Relaxed structures from a DFT study of these cases:
- bis(ethylcyclopentadienyl)ruthenium adsorbed on a full inhibitor layer of trimethoxy(phenyl)silane (bound by SiPh(OMe)3 + H* → SiC8H11O2* + CH4O; 2.1 per nm²) on amorphous SiO2 with 4.1 OH per nm²
- the reaction O-H* + Ru(EtCp)2 → O-Ru(EtCp)* + EtCpH (Ru(EtCp)2 = bis(ethylcyclopentadienyl)ruthenium) at a full inhibitor layer of trimethoxy(phenyl)silane (bound by SiPh(OMe)3 + H* → SiC8H11O2* + CH4O; 2.1 per nm²) on amorphous SiO2 with 4.1 OH per nm²
- the reaction O-[C8H11O2Si]* + Ru(EtCp)2 → O-Ru(EtCp)* + [C8H11O2Si]EtCp (Ru(EtCp)2 = bis(ethylcyclopentadienyl)ruthenium) at a full inhibitor layer of trimethoxy(phenyl)silane (bound by SiPh(OMe)3 + H* → SiC8H11O2* + CH4O; 2.1 per nm²) on amorphous SiO2 with 4.1 OH per nm²
- bis(ethylcyclopentadienyl)ruthenium adsorbed on a full inhibitor layer of trimethoxy(phenyl)silane (bound by SiPh(OMe)3 + H* → SiC8H11O2* + CH4O; 2.1 per nm²), less one molecule per cell, on amorphous SiO2 with 4.1 OH per nm²
- the reaction O-H* + Ru(EtCp)2 → O-Ru(EtCp)* + EtCpH (Ru(EtCp)2 = bis(ethylcyclopentadienyl)ruthenium) at a full inhibitor layer of trimethoxy(phenyl)silane (bound by SiPh(OMe)3 + H* → SiC8H11O2* + CH4O; 2.1 per nm²), less one molecule per cell, on amorphous SiO2 with 4.1 OH per nm²
- the reaction O-[C8H11O2Si]* + Ru(EtCp)2 → O-Ru(EtCp)* + [C8H11O2Si]EtCp (Ru(EtCp)2 = bis(ethylcyclopentadienyl)ruthenium) at a full inhibitor layer of trimethoxy(phenyl)silane (bound by SiPh(OMe)3 + H* → SiC8H11O2* + CH4O; 2.1 per nm²), less one molecule per cell, on amorphous SiO2 with 4.1 OH per nm²

They can include metastable forms and reference structures, such as a clean host or a free molecule. Learned potentials proposed many of the starting structures, and made any amorphous part.

A slab (C30H50O64RuSi31), relaxed in r2SCAN+rVV10 with the first 34 atoms held:
176
Lattice="12.0481 0 0 -0.1842 12.0409 0 0 0 30" pbc="T T F"
H 6.495 8.504 6
H 1.397 2.37 6.221
H 5.891 4.253 6.189
H 11.44 11.547 6.236
O 0.269 11.591 6.618
O 0.771 2.226 6.933
O 8.161 3.645 7.092
H 10.633 4.226 7.212
Si 6.606 3.958 7.436
Si 6.571 8.685 7.449
Si 0.771 0.764 7.654
O 7.192 10.182 7.744
H 2.94 4.14 7.884
Si 9.444 3.98 8.027
O 5.941 2.668 8.148
O 7.549 7.546 8.092
O 5.076 8.57 8.086
O 2.237 0.405 8.21
O 6.488 5.182 8.481
O 9.145 0.083 8.704
O 11.695 0.874 8.784
O 9.067 5.368 8.81
O 3.884 10.753 8.875
O 9.703 2.679 8.951
Si 7.654 6.183 8.968
Si 7.948 10.878 9.001
Si 3.326 0.06 9.346
Si 10.2 1.178 9.301
Si 4.285 9.267 9.312
O 8.806 9.659 9.647
O 2.968 8.441 9.835
O 6.863 11.426 10.101
O 5.329 9.28 10.562
O 2.308 11.819 10.685
Si 2.995 4.289 9.335
O 2.984 5.884 9.494
O 4.477 1.163 9.666
Si 5.367 2.52 9.671
O 4.365 3.739 9.993
O 1.775 3.584 10.145
O 7.294 6.47 10.511
Si 2.835 7.031 10.587
O 6.542 2.664 10.799
O 10.357 1.085 10.904
Si 9.19 9.474 11.214
O 1.397 6.824 11.314
O 10.685 9.994 11.428
O 11.736 3.23 11.635
O 4.121 7.046 11.595
Si 1.296 3.309 11.673
O 9.001 7.964 11.74
Si 7.104 11.496 11.705
O 9.08 3.139 11.849
Si 4.977 8.403 11.919
O 7.964 0.868 11.983
Si 10.475 2.281 12.008
Si 7.621 2.437 11.998
Si 7.661 7.074 11.955
Si 2.001 0.31 12.122
O 8.161 10.351 12.108
O 2.003 1.941 12.224
O 0.308 11.854 12.3
O 6.405 7.951 12.526
O 1.711 4.59 12.619
Si 11.465 10.584 12.712
O 5.868 11.377 12.749
Si 1.17 6.123 12.766
O 4.009 9.286 12.862
O 7.957 5.901 13.007
O 0.424 9.369 13.105
O 2.731 11.645 13.263
H 4.486 5.466 13.386
O 11.72 6.122 13.396
O 10.79 1.686 13.469
O 7.078 2.726 13.505
O 1.948 7.158 13.769
O 10.417 11.099 13.835
Si 3.372 10.313 13.935
Si 1.173 8.522 14.257
C 4.404 5.061 14.395
H 7.913 10.273 14.416
Si 5.942 11.329 14.402
H 5.082 4.206 14.485
Si 8.555 5.747 14.501
Si 10.35 0.54 14.565
O 8.731 0.834 14.647
H 3.382 4.723 14.562
O 9.342 4.348 14.662
Si 7.452 1.798 14.816
H 0.545 3.673 14.764
O 9.645 6.938 14.761
Si 11.231 6.664 14.875
O 2.296 9.511 14.855
O 7.084 10.307 14.905
O 4.529 10.775 14.944
O 6.208 0.781 15.014
H 2.011 2.741 15.142
O 4.705 6.091 15.345
O -0.003 8.034 15.258
H 9.005 3.771 15.369
C 1.033 3.051 15.516
O 7.385 5.887 15.593
H 0.407 2.18 15.712
H 1.433 11.896 15.744
O 11.054 0.587 15.958
O 11.566 5.632 16.043
O 7.687 2.728 16.12
H 4.865 8.667 16.128
H 9.56 9.639 16.233
Si 5.963 5.963 16.353
H 6.994 3.334 16.466
O 1.243 3.794 16.731
H 8.86 0.323 16.799
C 1.419 11.782 16.817
H 3.864 4.113 17.139
O 5.924 4.504 17.137
C 5.325 8.597 17.105
H 1.146 9.574 17.084
H 2.372 6.781 17.173
H 8.164 9.401 17.247
Si 0.12 4.817 17.303
H 9.267 5.102 17.329
H 9.628 7.408 17.291
C 9.254 9.526 17.279
H 1.853 1.862 17.529
C 5.901 7.39 17.515
C 1.221 10.561 17.506
H 4.88 10.636 17.592
C 8.979 0.04 17.834
C 1.684 0.822 17.752
C 4.731 4.063 17.803
C 9.902 8.286 17.873
H 10.993 8.364 17.878
C 5.333 9.712 17.934
Ru 11.533 11.898 17.89
O 10.922 4.032 18.014
C 9.56 10.786 18.019
H 4.888 3.03 18.113
C 9.664 4.655 18.244
C 2.001 6.762 18.196
H 7.787 12.02 18.282
C 0.94 5.916 18.545
C 9.903 0.951 18.605
H 9.891 2.028 18.565
H 8.958 3.895 18.585
H 4.537 4.683 18.683
C 6.481 7.326 18.788
H 9.566 8.118 18.9
H 3.427 8.221 18.862
C 1.125 10.896 18.892
H 9.742 5.439 19.004
C 1.505 0.271 19.051
H 6.935 6.399 19.13
C 2.606 7.575 19.147
C 5.916 9.631 19.194
C 10.233 10.86 19.26
C 10.518 0.204 19.631
H 1.901 3.018 19.568
C 6.486 8.436 19.623
H 0.982 10.189 19.697
H 10.637 10.029 19.817
H 5.929 10.5 19.843
H 0.229 2.599 19.892
C 0.508 5.913 19.877
H 11.75 5.25 20.173
C 1.636 1.007 20.345
C 1.25 2.479 20.259
H 10.999 0.587 20.519
C 2.159 7.558 20.464
H 6.938 8.373 20.606
H 2.681 0.921 20.667
C 1.108 6.726 20.83
H 1.052 0.495 21.116
H 1.334 2.964 21.232
H 2.639 8.19 21.203
H 0.762 6.704 21.858

A slab (C23H40O64RuSi31), relaxed in r2SCAN+rVV10 with the first 34 atoms held:
159
Lattice="12.0481 0 0 -0.1842 12.0409 0 0 0 30" pbc="T T F"
H 6.495 8.504 6
H 1.397 2.37 6.221
H 5.891 4.253 6.189
H 11.44 11.547 6.236
O 0.269 11.591 6.618
O 0.771 2.226 6.933
O 8.161 3.645 7.092
H 10.633 4.226 7.212
Si 6.606 3.958 7.436
Si 6.571 8.685 7.449
Si 0.771 0.764 7.654
O 7.192 10.182 7.744
H 2.94 4.14 7.884
Si 9.444 3.98 8.027
O 5.941 2.668 8.148
O 7.549 7.546 8.092
O 5.076 8.57 8.086
O 2.237 0.405 8.21
O 6.488 5.182 8.481
O 9.145 0.083 8.704
O 11.695 0.874 8.784
O 9.067 5.368 8.81
O 3.884 10.753 8.875
O 9.703 2.679 8.951
Si 7.654 6.183 8.968
Si 7.948 10.878 9.001
Si 3.326 0.06 9.346
Si 10.2 1.178 9.301
Si 4.285 9.267 9.312
O 8.806 9.659 9.647
O 2.968 8.441 9.835
O 6.863 11.426 10.101
O 5.329 9.28 10.562
O 2.308 11.819 10.685
Si 3.003 4.29 9.324
O 2.993 5.884 9.471
O 4.469 1.165 9.66
Si 5.357 2.518 9.664
O 4.369 3.746 9.99
O 1.786 3.569 10.117
O 7.326 6.441 10.531
Si 2.836 7.025 10.569
O 6.515 2.642 10.802
O 10.34 1.097 10.896
Si 9.178 9.49 11.229
O 1.38 6.815 11.26
O 11.711 3.281 11.532
O 10.644 10.04 11.541
Si 1.274 3.305 11.632
O 4.115 7.034 11.582
O 9.008 7.973 11.738
Si 7.087 11.5 11.708
O 9.025 3.185 11.762
Si 10.434 2.361 11.917
Si 4.974 8.39 11.917
O 7.955 0.869 12.01
Si 7.599 2.438 11.992
Si 7.684 7.071 11.972
Si 1.988 0.288 12.127
O 8.129 10.348 12.113
O 1.948 1.927 12.206
O 0.312 11.809 12.344
O 6.4 7.925 12.519
O 1.695 4.583 12.582
Si 1.151 6.122 12.71
O 5.84 11.373 12.737
Si 11.412 10.614 12.844
O 4 9.26 12.87
O 8.028 5.955 13.077
O 11.702 6.107 13.337
O 0.247 9.342 13.336
O 2.726 11.617 13.262
O 10.724 1.808 13.378
O 7.072 2.745 13.498
H 5.583 5.155 13.504
H 3.816 5.239 13.558
O 1.935 7.16 13.703
Si 3.35 10.28 13.946
O 10.431 11.252 13.971
C 4.707 5.059 14.149
Si 1.147 8.455 14.345
Si 5.918 11.33 14.39
H 4.677 4.039 14.547
Si 10.348 0.753 14.556
Si 8.569 5.711 14.583
H 7.974 10.47 14.607
O 8.724 0.899 14.728
H 0.81 2.583 14.653
O 9.25 4.253 14.698
Si 7.407 1.822 14.824
Si 11.33 6.446 14.904
O 2.282 9.475 14.88
O 7.073 10.338 14.919
O 4.518 10.751 14.942
O 6.166 0.794 14.969
H 2.16 3.711 14.972
O 9.753 6.771 14.96
O 4.739 6.026 15.206
C 1.632 2.825 15.325
H 2.321 1.982 15.377
H 8.918 3.715 15.437
O 0.114 7.771 15.398
O 7.381 5.906 15.651
O 11.149 1.134 15.835
O 11.781 5.192 15.817
O 7.561 2.731 16.149
H 4.995 8.701 16.054
Si 5.912 5.936 16.323
H 6.859 3.349 16.465
O 1.126 3.046 16.652
H 3.813 3.982 16.983
H 2.103 6.457 16.951
Si 0.131 4.28 17.092
O 5.843 4.469 17.091
C 5.246 8.552 17.095
H 0.753 10.624 17.109
C 5.702 7.304 17.529
H 4.764 10.57 17.622
Ru 12.009 1.18 17.663
O 10.955 3.369 17.688
C 4.638 3.993 17.699
C 0.489 11.291 17.917
H 4.822 2.978 18.048
H 8.956 3.105 18.011
H 9.484 4.803 18.036
C 1.807 6.357 17.992
C 5.114 9.611 17.984
H 2.589 0.345 18.301
C 9.747 3.781 18.326
H 10.346 10.887 18.258
C 0.874 5.38 18.371
H 4.36 4.625 18.546
C 11.241 11.428 18.528
C 1.556 0.176 18.573
H 3.084 7.961 18.621
C 6.02 7.139 18.882
C 2.368 7.21 18.932
H 2.455 3.038 19.142
H 6.376 6.178 19.241
C 5.43 9.43 19.326
H 9.865 3.736 19.41
C 11.54 0.397 19.545
C 0.844 0.873 19.605
C 0.524 5.29 19.722
C 5.882 8.194 19.776
H 3.481 1.873 19.99
H 11.856 4.542 20.043
H 5.325 10.254 20.024
C 2.646 2.567 20.109
H 10.727 0.76 20.161
C 2.004 7.104 20.27
C 1.4 1.842 20.598
C 1.083 6.143 20.666
H 2.953 3.345 20.81
H 6.128 8.053 20.822
H 0.623 2.568 20.858
H 2.439 7.778 21
H 1.632 1.306 21.528
H 0.796 6.06 21.708

A slab (C16H32O64Si31), relaxed in r2SCAN+rVV10 with the first 34 atoms held:
143
Lattice="12.0481 0 0 -0.1842 12.0409 0 0 0 30" pbc="T T F"
H 6.495 8.504 6
H 1.397 2.37 6.221
H 5.891 4.253 6.189
H 11.44 11.547 6.235
O 0.269 11.591 6.618
O 0.771 2.226 6.933
O 8.161 3.645 7.092
H 10.633 4.226 7.212
Si 6.606 3.958 7.436
Si 6.571 8.685 7.449
Si 0.771 0.764 7.654
O 7.192 10.182 7.744
H 2.94 4.14 7.884
Si 9.444 3.98 8.027
O 5.941 2.668 8.148
O 7.549 7.546 8.092
O 5.076 8.57 8.086
O 2.237 0.405 8.21
O 6.488 5.182 8.481
O 9.145 0.083 8.704
O 11.695 0.874 8.784
O 9.067 5.368 8.81
O 3.884 10.753 8.875
O 9.703 2.679 8.951
Si 7.654 6.183 8.968
Si 7.948 10.878 9.001
Si 3.326 0.06 9.346
Si 10.2 1.178 9.301
Si 4.285 9.267 9.312
O 8.806 9.659 9.647
O 2.968 8.441 9.835
O 6.863 11.426 10.101
O 5.329 9.28 10.562
O 2.308 11.819 10.685
Si 3.019 4.301 9.33
O 3.035 5.896 9.466
O 4.471 1.162 9.659
Si 5.367 2.511 9.67
O 4.38 3.74 9.994
O 1.798 3.624 10.156
O 7.316 6.456 10.521
Si 2.859 7.026 10.575
O 6.518 2.611 10.823
O 10.341 1.092 10.9
Si 9.192 9.476 11.212
O 1.408 6.797 11.267
O 10.674 10.028 11.444
O 11.708 3.277 11.528
O 4.131 7.04 11.592
Si 1.268 3.329 11.659
O 9.023 7.965 11.735
Si 7.098 11.486 11.709
O 9.028 3.168 11.771
Si 10.439 2.357 11.92
Si 4.983 8.399 11.927
O 7.972 0.848 12.046
Si 7.605 2.418 12.019
Si 7.687 7.07 11.962
Si 2 0.307 12.126
O 8.153 10.338 12.104
O 1.957 1.947 12.211
O 0.308 11.852 12.332
O 6.418 7.94 12.519
O 1.628 4.592 12.652
Si 1.132 6.151 12.73
Si 11.423 10.614 12.746
O 5.856 11.341 12.733
O 4 9.272 12.867
O 8.033 5.92 13.027
H 5.593 4.879 13.235
O 0.299 9.375 13.221
H 3.824 4.838 13.336
O 11.657 6.216 13.296
O 2.744 11.645 13.256
O 10.746 1.808 13.394
O 7.11 2.735 13.529
O 1.909 7.185 13.731
O 10.342 11.199 13.819
C 4.742 4.801 13.913
Si 3.374 10.307 13.947
Si 1.141 8.522 14.305
H 4.799 3.84 14.435
H 7.943 10.271 14.39
Si 5.955 11.304 14.392
Si 10.345 0.664 14.465
Si 8.552 5.72 14.547
O 9.257 4.271 14.642
O 8.804 0.971 14.849
H 2.194 2.426 14.8
O 4.732 5.89 14.835
Si 7.438 1.854 14.888
Si 11.272 6.592 14.851
O 9.685 6.84 14.93
O 2.267 9.531 14.858
O 7.121 10.308 14.889
O 4.544 10.755 14.944
O 6.244 0.763 14.961
O 0.03 7.935 15.335
H 9.445 3.946 15.541
H 2.37 4.047 15.493
O 7.335 5.933 15.57
O 11.328 0.71 15.736
C 2.079 3.015 15.708
O 11.804 5.418 15.812
H 11.856 1.523 15.87
O 0.709 2.94 16.122
Si 5.795 5.982 16.057
O 7.469 2.738 16.224
H 2.724 2.611 16.49
H 6.774 3.381 16.474
H 3.329 7.517 16.483
Si 11.963 4.188 16.831
O 5.7 4.609 16.98
C 5.414 7.501 17.011
O 10.455 3.638 17.115
C 4.111 8.008 17.052
H 3.726 4.796 17.655
H 7.443 7.82 17.667
C 6.419 8.175 17.716
H 0.763 6.842 17.845
C 3.816 9.153 17.781
H 2.808 9.551 17.774
H 10.609 1.752 17.987
C 4.701 4.423 17.982
H 9.03 2.552 18.084
C 10.104 2.706 18.147
H 4.62 3.356 18.187
C 0.861 4.741 18.315
C 1.133 6.096 18.541
C 6.125 9.316 18.451
C 4.822 9.802 18.486
H 4.985 4.946 18.897
H 6.913 9.835 18.983
H 4.598 10.703 19.046
H 1.201 2.74 19.053
H 10.368 3.114 19.125
C 1.377 3.799 19.217
C 1.892 6.498 19.634
H 2.112 7.548 19.783
C 2.128 4.199 20.315
C 2.385 5.551 20.523
H 2.519 3.459 21.003
H 2.98 5.864 21.372

A slab (C30H50O64RuSi31), relaxed in r2SCAN+rVV10 with the first 34 atoms held:
176
Lattice="12.0481 0 0 -0.1842 12.0409 0 0 0 30" pbc="T T F"
H 6.495 8.504 6
H 1.397 2.37 6.221
H 5.891 4.253 6.189
H 11.44 11.547 6.236
O 0.269 11.591 6.618
O 0.771 2.226 6.933
O 8.161 3.645 7.092
H 10.633 4.226 7.212
Si 6.606 3.958 7.436
Si 6.571 8.685 7.449
Si 0.771 0.764 7.654
O 7.192 10.182 7.744
H 2.94 4.14 7.884
Si 9.444 3.98 8.027
O 5.941 2.668 8.148
O 7.549 7.546 8.092
O 5.076 8.57 8.086
O 2.237 0.405 8.21
O 6.488 5.182 8.481
O 9.145 0.083 8.704
O 11.695 0.874 8.784
O 9.067 5.368 8.81
O 3.884 10.753 8.875
O 9.703 2.679 8.951
Si 7.654 6.183 8.968
Si 7.948 10.878 9.001
Si 3.326 0.06 9.346
Si 10.2 1.178 9.301
Si 4.285 9.267 9.312
O 8.806 9.659 9.647
O 2.968 8.441 9.835
O 6.863 11.426 10.101
O 5.329 9.28 10.562
O 2.308 11.819 10.685
Si 3.029 4.296 9.33
O 3.056 5.894 9.448
O 4.47 1.16 9.656
Si 5.368 2.506 9.662
O 4.391 3.738 9.995
O 1.815 3.612 10.162
O 7.352 6.424 10.546
Si 2.859 7.016 10.561
O 6.554 2.592 10.767
O 10.373 1.114 10.899
O 1.406 6.751 11.24
Si 9.169 9.47 11.221
O 10.652 10.014 11.476
O 11.748 3.305 11.578
O 4.124 7.037 11.591
O 9.053 3.186 11.725
Si 1.315 3.327 11.679
Si 7.089 11.529 11.696
O 9.009 7.965 11.762
Si 10.465 2.383 11.922
Si 4.988 8.39 11.916
Si 7.628 2.447 11.974
Si 7.692 7.04 12.005
Si 1.991 0.289 12.132
O 8 0.87 12.054
O 8.1 10.332 12.094
O 1.961 1.924 12.222
O 0.306 11.817 12.37
O 6.415 7.932 12.516
O 1.756 4.582 12.654
Si 1.204 6.125 12.727
O 5.801 11.454 12.674
Si 11.364 10.625 12.792
O 4.04 9.27 12.881
O 8.009 5.983 13.166
O 2.752 11.63 13.254
O 10.739 1.81 13.394
O 7.068 2.83 13.437
O 11.771 6.093 13.385
O 0.194 9.396 13.377
O 1.953 7.258 13.642
O 10.208 11.239 13.768
Si 3.405 10.31 13.944
H 7.86 10.359 14.027
Si 1.152 8.512 14.335
Si 5.943 11.468 14.326
O 9.417 4.196 14.418
Si 10.24 0.693 14.451
Si 8.654 5.621 14.625
O 7.271 10.655 14.733
Si 7.353 2.028 14.847
O 6.173 0.908 14.938
O 8.749 1.166 14.878
Si 11.383 6.467 14.939
H 7.467 8.083 14.943
O 2.305 9.524 14.859
O 4.594 10.793 14.919
H 2.63 2.751 14.955
O 9.806 6.749 14.983
H 3.443 6.094 15.065
H 9.675 3.767 15.255
O 0.151 7.811 15.403
H 5.32 6.585 15.509
H 2.238 4.945 15.619
O 11.252 0.61 15.708
H 2.172 1.259 15.802
H 11.814 1.405 15.804
C 2.149 2.349 15.847
O 7.621 5.521 15.838
C 6.879 8.113 15.843
O 0.778 2.756 15.876
O 11.856 5.284 15.94
C 3.077 5.56 15.94
H 7.299 3.985 16.02
O 7.194 2.989 16.116
C 5.695 7.337 16.182
H 3.87 4.908 16.317
H 2.681 2.687 16.738
Si -0.056 3.881 16.722
H 4.296 8.957 16.665
O 10.462 3.287 16.781
O 2.603 6.467 16.927
C 7.129 8.948 16.947
H 7.948 9.644 17.039
H 1.694 9.335 17.139
C 4.867 8.141 17.157
Ru 7.337 6.863 17.451
H 8.927 2.201 17.566
H 9.917 5.45 17.669
C 9.959 2.432 17.82
H 10.532 1.506 17.867
H 10.572 8.232 17.91
C 6.071 8.723 17.889
Si 3.523 7.208 18.065
H 5.691 11.427 18.058
C 1.74 9.41 18.217
H 7.671 4.097 18.305
H 4.999 4.517 18.334
C 9.152 5.807 18.336
H 0.531 11.18 18.25
C 0.608 4.049 18.43
H 4.152 10.635 18.41
H 0.975 1.927 18.633
H 3.241 4.328 18.582
H 0.376 6.182 18.57
C 7.928 5.082 18.664
H 10.002 2.952 18.779
C 1.09 10.465 18.845
C 5.148 10.84 18.803
C 10.199 8.107 18.932
C 2.469 8.463 18.95
H 8.927 9.87 18.947
C 4.159 4.744 19
C 9.13 7.056 18.954
C 0.975 2.892 19.134
C 0.626 5.273 19.105
C 5.904 9.544 19.129
O 4.032 6.144 19.204
C 7.152 5.894 19.502
H 11.053 7.743 19.517
C 9.763 9.448 19.504
H 10.585 10.16 19.464
C 7.844 7.144 19.6
H 6.876 9.807 19.551
H 5.035 11.446 19.704
H 5.355 8.982 19.892
H 4.335 4.273 19.968
H 6.205 5.672 19.957
H 7.503 7.986 20.178
C 1.157 10.594 20.229
C 2.513 8.605 20.341
C 0.988 5.34 20.445
C 1.346 2.957 20.47
H 9.459 9.353 20.55
H 0.651 11.416 20.724
H 1.004 6.298 20.949
H 3.071 7.884 20.93
H 1.64 2.056 20.995
C 1.863 9.658 20.977
C 1.347 4.183 21.127
H 1.912 9.753 22.056
H 1.635 4.237 22.17

A molecule (C15H20O2Si), relaxed in r2SCAN+rVV10:
38
C15H20O2Si
Si 0.071 -0.997 0.063
C -1.621 0.657 1.678
C -2.752 1.429 1.919
C -3.72 1.572 0.932
C -3.559 0.938 -0.295
C -2.427 0.169 -0.532
C -1.436 0.018 0.447
H -0.87 0.544 2.452
H -2.879 1.919 2.877
H -4.601 2.175 1.119
H -4.315 1.044 -1.065
H -2.314 -0.324 -1.493
C -1.242 -3.328 0.09
O -0.363 -2.44 -0.588
H -0.804 -3.672 1.032
H -2.202 -2.85 0.304
H -1.412 -4.189 -0.555
C 1.992 -1.96 1.733
O 0.838 -1.166 1.491
H 2.89 -1.346 1.65
H 1.921 -2.362 2.745
H 2.068 -2.787 1.023
C 1.131 -0.201 -1.284
C 1.854 0.982 -0.729
C 1.207 2.247 -0.272
C 0.271 2.87 -1.309
C 3.178 0.674 -0.688
C 3.396 -0.642 -1.241
C 2.209 -1.165 -1.631
H 0.43 0.02 -2.097
H 0.633 2.065 0.646
H 1.992 2.958 -0.004
H -0.572 2.21 -1.522
H 0.799 3.06 -2.245
H -0.136 3.815 -0.947
H 3.954 1.322 -0.3
H 4.36 -1.127 -1.324
H 2.031 -2.131 -2.08
